Relaxed structures from a DFT study of the bcc Ta(110) / L12 Al3Sc(111) junction

They can include metastable forms and reference structures, such as a clean host or a free molecule. Learned potentials proposed many of the starting structures, and made any amorphous part.

The stack (Al90Sc30Ta114), relaxed in r2SCAN under constraints:
234
Lattice="11.6796 0 0 3.2959 15.0338 0 0 0 35" pbc="T T F"
Ta 1.595 0.327 6.5
Ta 4.785 0.98 6.5
Ta 7.975 1.634 6.5
Ta 11.166 2.288 6.5
Ta 2.676 2.941 6.5
Ta 5.866 3.595 6.5
Ta 9.056 4.249 6.5
Ta 12.247 4.902 6.5
Ta 3.757 5.556 6.5
Ta 6.947 6.21 6.5
Ta 10.137 6.863 6.5
Ta 1.648 7.517 6.5
Ta 4.838 8.171 6.5
Ta 8.028 8.824 6.5
Ta 11.218 9.478 6.5
Ta 2.729 10.131 6.5
Ta 5.919 10.785 6.5
Ta 9.109 11.439 6.5
Ta 12.299 12.092 6.5
Ta 3.81 12.746 6.5
Ta 7 13.4 6.5
Ta 10.19 14.053 6.5
Ta 13.38 14.707 6.5
Ta 0 0 8.853
Ta 3.19 0.654 8.853
Ta 6.38 1.307 8.853
Ta 9.57 1.961 8.853
Ta 1.081 2.615 8.853
Ta 4.271 3.268 8.853
Ta 7.461 3.922 8.853
Ta 10.651 4.575 8.853
Ta 2.162 5.229 8.853
Ta 5.352 5.883 8.853
Ta 8.542 6.536 8.853
Ta 11.732 7.19 8.853
Ta 3.243 7.844 8.853
Ta 6.433 8.497 8.853
Ta 9.623 9.151 8.853
Ta 12.813 9.805 8.853
Ta 4.324 10.458 8.853
Ta 7.514 11.112 8.853
Ta 10.704 11.766 8.853
Ta 13.895 12.419 8.853
Ta 5.405 13.073 8.853
Ta 8.595 13.726 8.853
Ta 11.785 14.38 8.853
Ta 1.613 0.325 11.176
Ta 4.804 0.978 11.186
Ta 7.996 1.633 11.187
Ta 11.173 2.292 11.165
Ta 2.701 2.968 11.186
Ta 5.869 3.594 11.22
Ta 9.074 4.229 11.232
Ta 12.246 4.897 11.24
Ta 3.733 5.567 11.233
Ta 6.938 6.197 11.212
Ta 10.11 6.829 11.181
Ta 13.315 7.504 11.161
Ta 4.81 8.163 11.191
Ta 8.003 8.816 11.181
Ta 11.195 9.475 11.171
Ta 2.71 10.12 11.191
Ta 5.899 10.778 11.184
Ta 9.099 11.443 11.17
Ta 12.303 12.099 11.182
Ta 3.809 12.732 11.186
Ta 7 13.388 11.18
Ta 10.206 14.052 11.178
Ta 13.398 14.711 11.19
Ta 0.048 0.018 13.543
Ta 3.273 0.643 13.511
Ta 6.421 1.277 13.522
Ta 9.644 1.959 13.528
Ta 1.213 2.584 13.466
Ta 11.591 7.198 13.457
Ta 3.156 7.83 13.53
Ta 6.372 8.509 13.522
Ta 9.525 9.14 13.498
Ta 12.757 9.769 13.535
Ta 4.266 10.454 13.539
Ta 7.474 11.119 13.502
Ta 10.704 11.734 13.501
Ta 13.898 12.41 13.53
Ta 5.392 13.084 13.527
Ta 8.619 13.702 13.502
Ta 11.836 14.363 13.523
Ta 4.305 3.295 13.587
Ta 7.484 3.886 13.568
Ta 5.313 5.897 13.561
Ta 8.487 6.489 13.568
Ta 10.7 4.558 13.72
Ta 2.096 5.222 13.72
Ta 11.496 2.477 15.706
Ta 12.965 7.301 15.693
Ta 1.727 0.397 15.816
Ta 7.955 8.862 15.836
Ta 11.043 9.372 15.796
Ta 2.529 10.067 15.824
Ta 9.101 11.411 15.831
Ta 10.248 13.95 15.832
Ta 13.547 14.727 15.811
Ta 4.839 0.901 15.864
Ta 8.071 1.391 15.855
Ta 5.946 3.522 15.945
Ta 6.828 6.229 15.922
Ta 9.882 6.696 15.947
Ta 4.731 8.389 15.865
Ta 5.867 10.859 15.893
Ta 12.277 12.058 15.878
Ta 3.804 12.746 15.895
Ta 7.001 13.4 15.864
Ta 2.891 3.076 15.963
Ta 8.903 4.015 15.996
Ta 3.886 5.761 16.004
Sc 12.258 4.855 17.951
Al 10.322 2.31 18.116
Al 12.504 9.885 18.115
Al 3.542 14.835 18.111
Al 1.552 2.212 18.18
Al 2.412 7.364 18.157
Al 7.965 7.354 18.238
Al 11.18 7.482 18.155
Al 6.59 9.683 18.24
Al 8.018 12.347 18.231
Al 10.786 12.313 18.179
Al 13.829 12.344 18.16
Al 5.284 12.378 18.231
Al 9.413 14.982 18.245
Al 4.776 2.379 18.26
Al 7.584 2.405 18.316
Al 5.131 7.248 18.31
Al 3.477 4.725 18.401
Al 9.376 5.095 18.408
Sc 9.479 9.782 18.362
Sc 3.794 9.938 18.393
Sc 12.228 14.771 18.358
Sc 6.55 14.962 18.369
Sc 6.427 4.86 18.501
Al 1.789 0.673 20.645
Al 10.584 0.68 20.578
Al 12.099 3.18 20.555
Al 2.01 5.653 20.594
Al 10.869 5.695 20.613
Sc 12.393 8.213 20.632
Al 10.929 10.703 20.645
Al 13.848 10.709 20.634
Sc 3.652 13.18 20.604
Al 4.777 0.673 20.678
Al 7.661 0.677 20.691
Sc 3.333 3.118 20.683
Al 6.288 3.15 20.717
Sc 9.2 3.204 20.679
Al 4.922 5.667 20.718
Al 7.904 5.717 20.723
Al 3.594 8.173 20.664
Sc 6.502 8.167 20.709
Al 9.449 8.156 20.666
Al 5.132 10.691 20.701
Al 7.982 10.687 20.65
Al 6.574 13.19 20.653
Sc 9.495 13.204 20.658
Al 12.4 13.17 20.662
Sc 0.401 1.501 22.974
Al 3.325 1.491 23.041
Sc 6.256 1.494 23.027
Al 9.182 1.498 23.03
Al 1.929 4.005 23.01
Al 4.856 3.996 23.049
Al 7.801 4.008 23.046
Al 10.731 4.017 23.013
Sc 3.48 6.507 23.011
Sc 9.354 6.514 23.017
Al 12.263 6.514 23.02
Al 2.113 9.022 23.021
Al 7.959 9.022 23.041
Al 10.875 9.018 23.026
Al 3.62 11.527 23.027
Sc 6.545 11.526 23.019
Al 9.46 11.518 23.023
Sc 12.381 11.519 23
Al 5.11 14.024 23.022
Al 8.048 14.024 23.036
Al 10.968 14.027 23.034
Al 13.882 14.026 23.012
Al 6.414 6.515 23.059
Al 5.025 9.018 23.052
Al 1.913 2.33 25.396
Al 4.833 2.33 25.396
Al 7.753 2.33 25.396
Al 10.673 2.33 25.396
Al 3.436 4.835 25.396
Sc 6.356 4.835 25.396
Al 9.276 4.835 25.396
Sc 12.196 4.835 25.396
Al 2.039 7.341 25.396
Al 4.959 7.341 25.396
Al 7.879 7.341 25.396
Al 10.798 7.341 25.396
Sc 3.561 9.847 25.396
Al 6.481 9.847 25.396
Sc 9.401 9.847 25.396
Al 12.321 9.847 25.396
Al 5.084 12.352 25.396
Al 8.004 12.352 25.396
Al 10.924 12.352 25.396
Al 13.844 12.352 25.396
Al 3.687 14.858 25.396
Sc 6.607 14.858 25.396
Al 9.527 14.858 25.396
Sc 12.446 14.858 25.396
Al 1.871 0.659 27.75
Al 4.79 0.659 27.75
Al 7.71 0.659 27.75
Al 10.63 0.659 27.75
Sc 3.393 3.165 27.75
Al 6.313 3.165 27.75
Sc 9.233 3.165 27.75
Al 12.153 3.165 27.75
Al 1.996 5.67 27.75
Al 4.916 5.67 27.75
Al 7.836 5.67 27.75
Al 10.756 5.67 27.75
Al 3.518 8.176 27.75
Sc 6.438 8.176 27.75
Al 9.358 8.176 27.75
Sc 12.278 8.176 27.75
Al 5.041 10.682 27.75
Al 7.961 10.682 27.75
Al 10.881 10.682 27.75
Al 13.801 10.682 27.75
Sc 3.644 13.187 27.75
Al 6.564 13.187 27.75
Sc 9.484 13.187 27.75
Al 12.404 13.187 27.75

The stack (Al90Sc30Ta116), relaxed in r2SCAN under constraints:
236
Lattice="11.6796 0 0 3.2959 15.0338 0 0 0 35" pbc="T T F"
Ta 1.595 0.327 6.5
Ta 4.785 0.98 6.5
Ta 7.975 1.634 6.5
Ta 11.166 2.288 6.5
Ta 2.676 2.941 6.5
Ta 5.866 3.595 6.5
Ta 9.056 4.249 6.5
Ta 12.247 4.902 6.5
Ta 3.757 5.556 6.5
Ta 6.947 6.21 6.5
Ta 10.137 6.863 6.5
Ta 1.648 7.517 6.5
Ta 4.838 8.171 6.5
Ta 8.028 8.824 6.5
Ta 11.218 9.478 6.5
Ta 2.729 10.131 6.5
Ta 5.919 10.785 6.5
Ta 9.109 11.439 6.5
Ta 12.299 12.092 6.5
Ta 3.81 12.746 6.5
Ta 7 13.4 6.5
Ta 10.19 14.053 6.5
Ta 13.38 14.707 6.5
Ta 0 0 8.853
Ta 3.19 0.654 8.853
Ta 6.38 1.307 8.853
Ta 9.57 1.961 8.853
Ta 1.081 2.615 8.853
Ta 4.271 3.268 8.853
Ta 7.461 3.922 8.853
Ta 10.651 4.575 8.853
Ta 2.162 5.229 8.853
Ta 5.352 5.883 8.853
Ta 8.542 6.536 8.853
Ta 11.732 7.19 8.853
Ta 3.243 7.844 8.853
Ta 6.433 8.497 8.853
Ta 9.623 9.151 8.853
Ta 12.813 9.805 8.853
Ta 4.324 10.458 8.853
Ta 7.514 11.112 8.853
Ta 10.704 11.766 8.853
Ta 13.895 12.419 8.853
Ta 5.405 13.073 8.853
Ta 8.595 13.726 8.853
Ta 11.785 14.38 8.853
Ta 1.572 0.351 11.167
Ta 4.757 0.989 11.186
Ta 7.942 1.619 11.179
Ta 11.128 2.272 11.171
Ta 2.671 2.95 11.153
Ta 5.867 3.61 11.172
Ta 9.059 4.242 11.159
Ta 12.252 4.884 11.171
Ta 3.771 5.557 11.156
Ta 6.985 6.221 11.174
Ta 10.181 6.871 11.175
Ta 1.681 7.512 11.183
Ta 4.865 8.158 11.165
Ta 8.071 8.821 11.167
Ta 11.277 9.502 11.178
Ta 2.751 10.15 11.21
Ta 5.927 10.765 11.191
Ta 9.129 11.414 11.231
Ta 12.284 12.113 11.235
Ta 3.803 12.775 11.194
Ta 6.978 13.391 11.201
Ta 10.137 14.021 11.178
Ta 13.336 14.701 11.171
Ta 9.853 9.076 13.429
Ta 11.528 14.409 13.439
Ta 11.62 0.217 13.542
Ta 3.09 0.67 13.54
Ta 6.257 1.351 13.544
Ta 9.427 1.95 13.512
Ta 1.066 2.76 13.535
Ta 7.508 3.921 13.498
Ta 10.609 4.562 13.49
Ta 2.239 5.303 13.55
Ta 5.386 5.761 13.54
Ta 8.688 6.524 13.514
Ta 11.862 7.141 13.532
Ta 3.356 7.848 13.544
Ta 6.51 8.295 13.532
Ta 12.979 9.865 13.531
Ta 7.448 10.919 13.536
Ta 8.429 13.668 13.527
Ta 4.215 3.214 13.553
Ta 4.363 10.469 13.583
Ta 13.955 12.63 13.554
Ta 5.371 13.091 13.585
Ta 10.665 11.744 13.758
Ta 7.705 1.717 15.934
Ta 6.105 4.135 15.923
Ta 9.055 4.259 15.915
Ta 12.048 4.396 15.931
Ta 10.382 6.798 15.919
Ta 8.896 9.313 15.911
Ta 12.52 14.265 15.929
Ta 1.827 1.758 15.991
Ta 10.689 1.838 16.011
Ta 3.214 4.266 16.024
Ta 7.424 6.696 16.016
Ta 4.565 6.786 16.009
Ta 3.213 9.292 16.026
Ta 6.08 9.299 16.015
Ta 11.769 9.279 15.957
Ta 13.566 11.659 16.034
Ta 7.913 11.911 16.033
Ta 3.64 14.212 16.026
Ta 6.558 14.267 16.022
Ta 9.564 14.268 15.963
Ta 4.733 1.673 16.082
Ta 1.7 6.892 16.067
Ta 4.93 11.765 16.108
Ta 10.766 11.804 16.552
Al 10.462 0.1 18.308
Al 3.178 2.618 18.344
Al 6.207 2.6 18.323
Al 9.018 2.595 18.29
Al 12.045 2.667 18.309
Al 7.598 5.015 18.295
Al 1.777 5.086 18.335
Al 6.104 7.622 18.342
Al 9.053 7.586 18.284
Al 11.91 7.591 18.341
Al 4.585 0.058 18.371
Sc 10.513 5.08 18.445
Al 3.266 7.629 18.375
Al 10.505 9.892 18.414
Al 4.71 10.063 18.377
Al 3.399 12.632 18.354
Al 6.352 12.673 18.387
Al 9.099 12.699 18.449
Sc 1.669 0.116 18.496
Sc 7.508 0.052 18.469
Sc 4.711 5.081 18.469
Sc 7.641 10.131 18.473
Sc 13.412 10.101 18.485
Al 12.392 12.762 18.45
Al 7.551 1.777 20.748
Al 9.029 4.252 20.742
Al 11.987 4.266 20.747
Al 10.538 6.78 20.748
Sc 10.701 11.779 20.702
Al 1.708 1.799 20.766
Sc 4.625 1.768 20.766
Sc 10.476 1.78 20.756
Al 6.155 4.246 20.753
Al 3.196 4.263 20.759
Sc 1.783 6.769 20.777
Al 4.707 6.789 20.756
Sc 7.618 6.753 20.755
Al 12.027 9.244 20.782
Al 3.31 9.267 20.758
Al 6.195 9.255 20.76
Al 9.141 9.252 20.763
Sc 4.851 11.785 20.781
Al 7.759 11.8 20.788
Al 13.619 11.805 20.78
Al 3.443 14.287 20.759
Al 6.401 14.288 20.788
Al 9.282 14.282 20.775
Al 12.251 14.304 20.781
Al 0.214 0.934 23.14
Al 3.132 0.932 23.143
Al 6.056 0.927 23.138
Al 8.976 0.932 23.138
Sc 1.731 3.44 23.108
Al 4.652 3.433 23.138
Sc 7.573 3.43 23.104
Al 10.491 3.434 23.137
Al 3.243 5.939 23.142
Al 6.163 5.932 23.135
Al 9.08 5.931 23.135
Al 11.998 5.934 23.137
Sc 4.762 8.442 23.11
Al 7.678 8.434 23.138
Sc 10.594 8.434 23.113
Al 13.518 8.441 23.142
Al 3.369 10.947 23.142
Al 6.293 10.946 23.144
Al 9.217 10.949 23.126
Al 12.126 10.948 23.132
Al 4.903 13.459 23.145
Sc 7.822 13.457 23.124
Al 10.745 13.45 23.128
Sc 13.669 13.462 23.118
Sc 1.648 0.092 25.5
Al 4.568 0.092 25.5
Sc 7.488 0.092 25.5
Al 10.408 0.092 25.5
Al 3.17 2.597 25.5
Al 6.09 2.597 25.5
Al 9.01 2.597 25.5
Al 11.93 2.597 25.5
Al 1.773 5.103 25.5
Sc 4.693 5.103 25.5
Al 7.613 5.103 25.5
Sc 10.533 5.103 25.5
Al 3.296 7.609 25.5
Al 6.216 7.609 25.5
Al 9.136 7.609 25.5
Al 12.055 7.609 25.5
Al 4.818 10.114 25.5
Sc 7.738 10.114 25.5
Al 10.658 10.114 25.5
Sc 13.578 10.114 25.5
Al 3.421 12.62 25.5
Al 6.341 12.62 25.5
Al 9.261 12.62 25.5
Al 12.181 12.62 25.5
Al 1.691 1.762 27.854
Sc 4.611 1.762 27.854
Al 7.531 1.762 27.854
Sc 10.45 1.762 27.854
Al 3.213 4.268 27.854
Al 6.133 4.268 27.854
Al 9.053 4.268 27.854
Al 11.973 4.268 27.854
Sc 1.816 6.774 27.854
Al 4.736 6.774 27.854
Sc 7.656 6.774 27.854
Al 10.576 6.774 27.854
Al 3.339 9.279 27.854
Al 6.259 9.279 27.854
Al 9.178 9.279 27.854
Al 12.098 9.279 27.854
Sc 4.861 11.785 27.854
Al 7.781 11.785 27.854
Sc 10.701 11.785 27.854
Al 13.621 11.785 27.854
Al 3.464 14.29 27.854
Al 6.384 14.29 27.854
Al 9.304 14.29 27.854
Al 12.224 14.29 27.854

The stack (Al90Sc30Ta114), relaxed in r2SCAN under constraints:
234
Lattice="11.6796 0 0 3.2959 15.0338 0 0 0 35" pbc="T T F"
Ta 1.595 0.327 6.5
Ta 4.785 0.98 6.5
Ta 7.975 1.634 6.5
Ta 11.166 2.288 6.5
Ta 2.676 2.941 6.5
Ta 5.866 3.595 6.5
Ta 9.056 4.249 6.5
Ta 12.247 4.902 6.5
Ta 3.757 5.556 6.5
Ta 6.947 6.21 6.5
Ta 10.137 6.863 6.5
Ta 1.648 7.517 6.5
Ta 4.838 8.171 6.5
Ta 8.028 8.824 6.5
Ta 11.218 9.478 6.5
Ta 2.729 10.131 6.5
Ta 5.919 10.785 6.5
Ta 9.109 11.439 6.5
Ta 12.299 12.092 6.5
Ta 3.81 12.746 6.5
Ta 7 13.4 6.5
Ta 10.19 14.053 6.5
Ta 13.38 14.707 6.5
Ta 0 0 8.853
Ta 3.19 0.654 8.853
Ta 6.38 1.307 8.853
Ta 9.57 1.961 8.853
Ta 1.081 2.615 8.853
Ta 4.271 3.268 8.853
Ta 7.461 3.922 8.853
Ta 10.651 4.575 8.853
Ta 2.162 5.229 8.853
Ta 5.352 5.883 8.853
Ta 8.542 6.536 8.853
Ta 11.732 7.19 8.853
Ta 3.243 7.844 8.853
Ta 6.433 8.497 8.853
Ta 9.623 9.151 8.853
Ta 12.813 9.805 8.853
Ta 4.324 10.458 8.853
Ta 7.514 11.112 8.853
Ta 10.704 11.766 8.853
Ta 13.895 12.419 8.853
Ta 5.405 13.073 8.853
Ta 8.595 13.726 8.853
Ta 11.785 14.38 8.853
Ta 1.597 0.328 11.199
Ta 4.785 0.976 11.196
Ta 7.965 1.63 11.202
Ta 11.15 2.277 11.183
Ta 2.644 2.95 11.161
Ta 5.866 3.61 11.166
Ta 9.044 4.254 11.19
Ta 12.236 4.911 11.208
Ta 3.746 5.545 11.19
Ta 6.944 6.211 11.197
Ta 10.138 6.874 11.194
Ta 1.645 7.509 11.163
Ta 4.869 8.153 11.183
Ta 8.042 8.811 11.202
Ta 11.235 9.479 11.19
Ta 2.758 10.148 11.182
Ta 5.952 10.781 11.192
Ta 9.129 11.423 11.201
Ta 12.322 12.09 11.188
Ta 3.838 12.762 11.186
Ta 7.02 13.396 11.194
Ta 10.202 14.037 11.211
Ta 13.383 14.697 11.207
Ta 4.234 3.221 13.436
Ta 3.272 7.882 13.435
Ta 9.48 1.949 13.541
Ta 1.001 2.587 13.499
Ta 7.386 3.97 13.523
Ta 10.599 4.565 13.525
Ta 8.544 6.545 13.538
Ta 11.736 7.176 13.518
Ta 12.9 9.784 13.539
Ta 4.42 10.473 13.535
Ta 10.784 11.713 13.547
Ta 13.976 12.408 13.542
Ta 5.498 13.108 13.531
Ta 3.188 0.668 13.577
Ta 6.387 1.332 13.564
Ta 2.18 5.21 13.624
Ta 5.271 5.892 13.577
Ta 6.469 8.483 13.552
Ta 9.656 9.137 13.558
Ta 7.583 11.11 13.57
Ta 8.684 13.739 13.558
Ta 11.781 14.346 13.582
Ta 3.298 15.015 13.578
Ta 2.46 3.089 15.711
Ta 1.807 7.259 15.697
Ta 10.927 2.12 15.823
Ta 5.598 3.936 15.775
Ta 8.949 4.309 15.834
Ta 4.791 8.063 15.822
Ta 11.409 9.368 15.842
Ta 2.954 10.085 15.844
Ta 4.07 12.801 15.808
Ta 4.832 1.258 15.863
Ta 11.991 4.812 15.859
Ta 6.976 6.308 15.903
Ta 6.038 10.812 15.88
Ta 9.216 11.338 15.885
Ta 12.407 11.873 15.912
Ta 7.279 13.559 15.887
Ta 13.295 14.489 15.861
Ta 1.698 0.42 15.975
Ta 7.882 1.696 16.009
Ta 10.137 6.879 15.972
Ta 8.06 8.837 15.966
Ta 10.235 14.009 16.004
Al 4.815 5.535 18.004
Al 12.217 2.829 18.088
Al 11.952 7.697 18.096
Al 3.172 7.906 18.126
Al 5.942 12.861 18.137
Al 6.206 2.69 18.224
Al 3.452 2.847 18.184
Al 9.184 2.77 18.218
Al 10.527 5.207 18.223
Al 6.251 7.919 18.204
Al 13.213 10.219 18.166
Al 7.581 10.47 18.228
Al 2.905 12.631 18.211
Sc 1.884 5.308 18.294
Al 8.977 12.809 18.279
Al 11.903 12.936 18.334
Sc 10.542 0.349 18.446
Al 7.51 0.361 18.414
Sc 7.637 5.2 18.417
Al 9.087 7.723 18.38
Sc 4.606 10.333 18.377
Sc 10.425 10.308 18.414
Sc 4.501 0.237 18.466
Al 1.692 0.395 18.651
Al 1.77 3.616 20.633
Sc 4.698 3.676 20.634
Al 11.98 6.13 20.621
Al 3.251 6.163 20.631
Al 6.142 6.173 20.63
Al 4.696 8.633 20.648
Sc 13.439 8.629 20.633
Al 6.022 1.141 20.722
Al 8.966 1.136 20.718
Al 7.586 3.605 20.714
Sc 10.52 3.613 20.67
Al 9.073 6.118 20.706
Al 10.533 8.616 20.697
Sc 7.638 8.665 20.688
Al 3.225 11.128 20.703
Al 12.021 11.149 20.678
Al 6.189 11.157 20.658
Al 9.087 11.169 20.71
Sc 4.766 13.605 20.731
Al 7.71 13.623 20.727
Al 13.539 13.625 20.694
Sc 10.618 13.664 20.739
Al 3.15 1.131 20.793
Al 11.867 1.114 20.793
Al 3.191 4.483 23.04
Al 6.108 4.477 23.046
Al 11.958 4.477 23.038
Al 1.775 6.97 23.038
Sc 4.696 6.974 23.014
Sc 10.538 6.963 23.034
Sc 7.691 11.975 23.046
Sc 13.532 11.973 23.041
Sc 1.659 1.978 23.06
Al 4.581 1.989 23.077
Sc 7.494 1.961 23.054
Al 10.417 1.974 23.082
Al 9.031 4.464 23.066
Al 7.61 6.969 23.053
Al 3.265 9.465 23.054
Al 6.188 9.476 23.054
Al 9.118 9.473 23.065
Al 12.033 9.467 23.053
Al 4.775 11.965 23.072
Al 10.62 11.973 23.077
Al 3.402 14.481 23.089
Al 6.318 14.487 23.086
Al 9.228 14.494 23.076
Al 12.168 14.492 23.071
Al 1.601 0.288 25.43
Sc 4.521 0.288 25.43
Al 7.441 0.288 25.43
Sc 10.361 0.288 25.43
Al 3.124 2.794 25.43
Al 6.044 2.794 25.43
Al 8.964 2.794 25.43
Al 11.884 2.794 25.43
Sc 1.727 5.299 25.43
Al 4.647 5.299 25.43
Sc 7.567 5.299 25.43
Al 10.487 5.299 25.43
Al 3.249 7.805 25.43
Al 6.169 7.805 25.43
Al 9.089 7.805 25.43
Al 12.009 7.805 25.43
Sc 4.772 10.31 25.43
Al 7.692 10.31 25.43
Sc 10.612 10.31 25.43
Al 13.532 10.31 25.43
Al 3.375 12.816 25.43
Al 6.295 12.816 25.43
Al 9.215 12.816 25.43
Al 12.134 12.816 25.43
Al 3.081 1.123 27.784
Al 6.001 1.123 27.784
Al 8.921 1.123 27.784
Al 11.841 1.123 27.784
Al 1.684 3.629 27.784
Sc 4.604 3.629 27.784
Al 7.524 3.629 27.784
Sc 10.444 3.629 27.784
Al 3.207 6.134 27.784
Al 6.126 6.134 27.784
Al 9.046 6.134 27.784
Al 11.966 6.134 27.784
Al 4.729 8.64 27.784
Sc 7.649 8.64 27.784
Al 10.569 8.64 27.784
Sc 13.489 8.64 27.784
Al 3.332 11.145 27.784
Al 6.252 11.145 27.784
Al 9.172 11.145 27.784
Al 12.092 11.145 27.784
Sc 4.854 13.651 27.784
Al 7.774 13.651 27.784
Sc 10.694 13.651 27.784
Al 13.614 13.651 27.784
